Relaxed surfaces of SrAl3 (Cmcm)

Miller indices refer to the conventional cell with roughly a = 4.6 Å, b = 18.5 Å, c = 4.4 Å. A slab's termination, or an adsorbate's site, needn't be the most stable one. Unless it was free, the lattice is the bulk crystal's, which may come from another functional.

A (110) slab (18 Al and 6 Sr atoms), relaxed in r2SCAN:
24
Lattice="4.5193 0 0 0 9.8092 0 0 0 27.4937" pbc="T T F"
Sr 1.13 7.551 7.763
Al 3.389 5.105 8.44
Al 1.13 3.724 8.55
Al 1.13 1.095 8.984
Al 3.389 9.682 9.278
Al 3.389 7.16 10.137
Al 1.13 5.604 10.516
Sr 3.389 2.884 11.051
Sr 1.13 8.896 11.947
Al 3.389 6.16 12.667
Al 1.13 4.665 13.031
Al 1.13 2.111 13.613
Al 3.389 0.929 13.881
Al 3.389 8.184 14.463
Al 1.13 6.689 14.826
Sr 3.389 3.953 15.547
Sr 1.13 0.156 16.443
Al 3.389 7.245 16.978
Al 1.13 5.689 17.356
Al 1.13 3.167 18.216
Al 3.389 1.945 18.51
Al 3.389 9.125 18.944
Al 1.13 7.744 19.054
Sr 3.389 5.299 19.731

A (100) slab (30 Al and 10 Sr atoms), relaxed in r2SCAN:
40
Lattice="4.5193 0 0 0 19.1051 0 0 0 24.3173" pbc="T T F"
Sr 1.13 2.325 7.696
Al 1.13 6.222 7.688
Al 3.389 12.883 7.688
Sr 3.389 16.78 7.696
Al 3.389 4.84 7.768
Al 1.13 8.892 7.839
Al 3.389 10.213 7.839
Al 1.13 14.265 7.768
Al 3.389 0.606 9.716
Al 1.13 18.499 9.716
Al 3.389 3.23 9.918
Sr 3.389 7.505 9.911
Sr 1.13 11.6 9.911
Al 1.13 15.875 9.918
Al 1.13 4.779 9.965
Al 3.389 14.326 9.965
Sr 1.13 1.947 12.159
Al 3.389 4.741 12.159
Al 1.13 6.281 12.159
Al 1.13 8.924 12.159
Al 3.389 10.181 12.159
Al 3.389 12.824 12.159
Al 1.13 14.364 12.159
Sr 3.389 17.158 12.159
Al 3.389 3.23 14.4
Al 1.13 4.779 14.352
Sr 3.389 7.505 14.406
Sr 1.13 11.6 14.406
Al 3.389 14.326 14.352
Al 1.13 15.875 14.4
Al 3.389 0.606 14.601
Al 1.13 18.499 14.601
Al 3.389 4.84 16.55
Al 1.13 8.892 16.478
Al 3.389 10.213 16.478
Al 1.13 14.265 16.55
Sr 1.13 2.325 16.621
Al 1.13 6.222 16.629
Al 3.389 12.883 16.629
Sr 3.389 16.78 16.621

A (131) slab (24 Al and 8 Sr atoms), relaxed in r2SCAN with the first 16 atoms held:
32
Lattice="6.3485 0 0 1.6515 10.6732 0 0 0 25.4073" pbc="T T F"
Al 2.327 3.865 10.541
Al 3.936 8.04 10.848
Sr 5.501 4.944 11.079
Al 0.719 1.808 11.289
Al 3.893 1.786 11.278
Sr 7.11 9.323 11.488
Al 2.327 6.228 11.718
Al 3.936 10.403 12.026
Al 5.458 2.449 13.381
Al 7.067 6.624 13.689
Sr 2.284 3.528 13.919
Al 0.676 0.37 14.119
Al 3.85 0.392 14.129
Sr 3.893 7.908 14.329
Al 5.458 4.812 14.559
Al 7.067 8.987 14.867
Al 5.55 4.967 7.836
Sr 2.39 6.186 8.129
Al 7.43 9.219 8.217
Al 0.929 3.04 8.444
Al 3.807 3.047 8.487
Sr 4.084 10.609 8.567
Al 5.625 7.448 8.842
Al 5.561 1.079 9.044
Al 2.181 1.1 16.363
Al 3.769 5.403 16.565
Sr 5.31 2.242 16.84
Al 5.587 9.804 16.921
Al 2.117 9.811 16.963
Al 1.964 3.632 17.19
Sr 7.004 6.666 17.278
Al 3.844 7.884 17.571
